Relaxed surfaces of Th2Tl3 (P4/m)

Miller indices refer to the conventional cell with roughly a = 7.8 Å, c = 4.8 Å. A slab's termination, or an adsorbate's site, needn't be the most stable one. Unless it was free, the lattice is the bulk crystal's, which may come from another functional.

A (121) slab (16 Th and 24 Tl atoms), relaxed in r2SCAN:
40
Lattice="9.14 0 0 -4.2011 11.2631 0 0 0 24.3791" pbc="T T F"
Tl 3.389 1.061 7.675
Tl 0.534 3.512 7.699
Tl 0.312 0.328 7.938
Tl 4.323 7.643 7.93
Tl 6.993 5.521 7.962
Tl 1.402 10.064 8.029
Th 6.631 2.096 8.093
Th 1.076 6.811 8.07
Th 3.808 4.388 8.194
Th -1.766 9.026 8.193
Th 3.681 9.79 10.435
Tl 2.338 2.721 10.547
Tl 5.733 4.011 10.778
Th -0.057 5.009 10.795
Tl 3.034 6.338 10.751
Th 4.956 0.718 10.91
Tl 8.253 1.782 10.859
Tl 0.349 8.564 10.85
Tl -2.235 10.654 10.923
Th 6.183 7.253 11.001
Th 1.225 1.522 13.378
Tl 7.06 0.211 13.529
Tl -0.844 6.993 13.52
Th 2.452 8.058 13.469
Tl 5.442 9.385 13.457
Tl 4.375 2.437 13.628
Th 7.466 3.766 13.584
Tl 1.675 4.764 13.601
Tl 5.07 6.054 13.832
Th -0.473 10.249 13.944
Th 3.6 4.387 16.185
Th 4.974 11.012 16.186
Th 6.332 1.965 16.309
Th 0.777 6.679 16.286
Tl 3.086 1.132 16.449
Tl 0.415 3.254 16.417
Tl -2.044 8.447 16.441
Tl 1.805 9.974 16.35
Tl 6.874 5.264 16.68
Tl 4.02 7.714 16.704

A (100) slab (8 Th and 12 Tl atoms), relaxed in r2SCAN with the first 8 atoms held:
20
Lattice="4.7509 0 0 0 7.8082 0 0 0 30.4328" pbc="T T F"
Th 0 6.284 12.697
Tl 2.375 0.804 13.168
Th 0 2.921 14.094
Tl 2.375 5.358 14.815
Tl 0 0 15.618
Tl 2.375 2.45 16.422
Th 0 4.887 17.143
Tl 2.375 7.005 18.069
Tl 0 7.764 7.859
Tl 2.375 2.441 8.661
Th 0 4.657 9.335
Tl 2.375 6.891 10.133
Th 0 1.476 10.863
Tl 2.375 3.896 11.706
Th 0 1.483 18.514
Tl 2.375 3.932 19.461
Th 0 6.482 20.483
Tl 2.375 0.9 21.207
Th 0 3.109 21.686
Tl 2.375 5.272 22.475

A (210) slab (24 Th and 36 Tl atoms), relaxed in r2SCAN:
60
Lattice="4.7509 0 0 0 34.9194 0 0 0 26.0958" pbc="T T F"
Tl 0 0.092 7.991
Tl 2.375 14.784 8.299
Tl 2.375 32.252 8.286
Th 0 12.556 8.747
Tl 2.375 10.167 8.799
Th 0 29.972 8.818
Tl 2.375 27.565 8.913
Th 0 7.79 9.323
Tl 2.375 5.404 9.407
Th 0 25.191 9.489
Th 0 3.055 9.57
Tl 2.375 22.809 9.61
Th 0 20.406 9.792
Tl 2.375 18.025 10.078
Tl 2.375 0.465 10.198
Th 0 15.72 10.53
Th 0 32.974 10.675
Tl 2.375 13.091 11.033
Tl 2.375 30.433 11.097
Tl 0 10.507 11.235
Tl 0 27.919 11.361
Tl 2.375 7.925 11.547
Tl 2.375 25.36 11.719
Tl 2.375 3.153 11.997
Th 0 5.434 12.093
Tl 2.375 20.597 12.198
Th 0 22.894 12.284
Th 0 0.929 12.679
Th 0 18.332 12.792
Tl 2.375 15.714 13.048
Tl 2.375 33.173 13.048
Th 0 13.095 13.304
Th 0 30.498 13.417
Th 0 8.534 13.812
Tl 2.375 10.83 13.897
Th 0 25.994 14.003
Tl 2.375 28.275 14.098
Tl 2.375 6.067 14.377
Tl 2.375 23.503 14.549
Tl 0 3.508 14.734
Tl 0 20.92 14.861
Tl 2.375 0.995 14.999
Tl 2.375 18.337 15.063
Th 0 33.373 15.421
Th 0 15.707 15.566
Tl 2.375 30.963 15.897
Tl 2.375 13.402 16.018
Th 0 11.022 16.303
Tl 2.375 8.619 16.486
Th 0 28.372 16.526
Th 0 6.237 16.606
Tl 2.375 26.024 16.689
Th 0 23.638 16.772
Tl 2.375 3.862 17.183
Th 0 1.455 17.278
Th 0 18.871 17.349
Tl 2.375 21.261 17.297
Tl 2.375 16.644 17.797
Tl 2.375 34.095 17.81
Tl 0 31.336 18.105

A (310) slab (20 Th and 30 Tl atoms), relaxed in r2SCAN:
50
Lattice="4.7509 0 0 0 24.6918 0 0 0 25.8565" pbc="T T F"
Tl 0 9.803 7.845
Th 0 19.857 7.843
Tl 2.375 12.781 7.851
Tl 2.375 17.434 7.937
Th 0 15.123 7.958
Tl 2.375 22.276 8.026
Tl 2.375 2.36 8.059
Tl 2.375 7.019 8.067
Th 0 4.717 8.286
Th 0 24.679 8.311
Th 0 12.305 10.17
Tl 2.375 19.801 10.198
Tl 2.375 9.88 10.255
Tl 2.375 14.965 10.348
Th 0 7.533 10.471
Tl 2.375 24.561 10.548
Tl 0 2.415 10.593
Tl 2.375 4.952 10.622
Th 0 17.537 10.59
Th 0 22.044 10.673
Tl 2.375 12.391 12.658
Th 0 0.142 12.944
Tl 2.375 7.408 12.928
Th 0 10.055 12.902
Th 0 14.673 12.913
Tl 2.375 17.189 12.853
Tl 0 19.753 12.928
Th 0 4.76 12.954
Tl 2.375 22.318 13.003
Tl 2.375 2.424 13.199
Tl 2.375 9.863 15.235
Th 0 17.463 15.183
Tl 0 12.4 15.263
Tl 2.375 14.945 15.308
Th 0 21.97 15.267
Th 0 7.282 15.385
Tl 2.375 24.542 15.509
Tl 2.375 4.936 15.601
Th 0 2.51 15.686
Tl 2.375 19.706 15.658
Th 0 14.828 17.546
Th 0 10.099 17.57
Tl 2.375 7.796 17.79
Tl 2.375 12.455 17.798
Tl 2.375 17.231 17.831
Tl 2.375 22.072 17.919
Th 0 24.383 17.899
Tl 2.375 2.034 18.006
Tl 0 5.012 18.012
Th 0 19.65 18.013
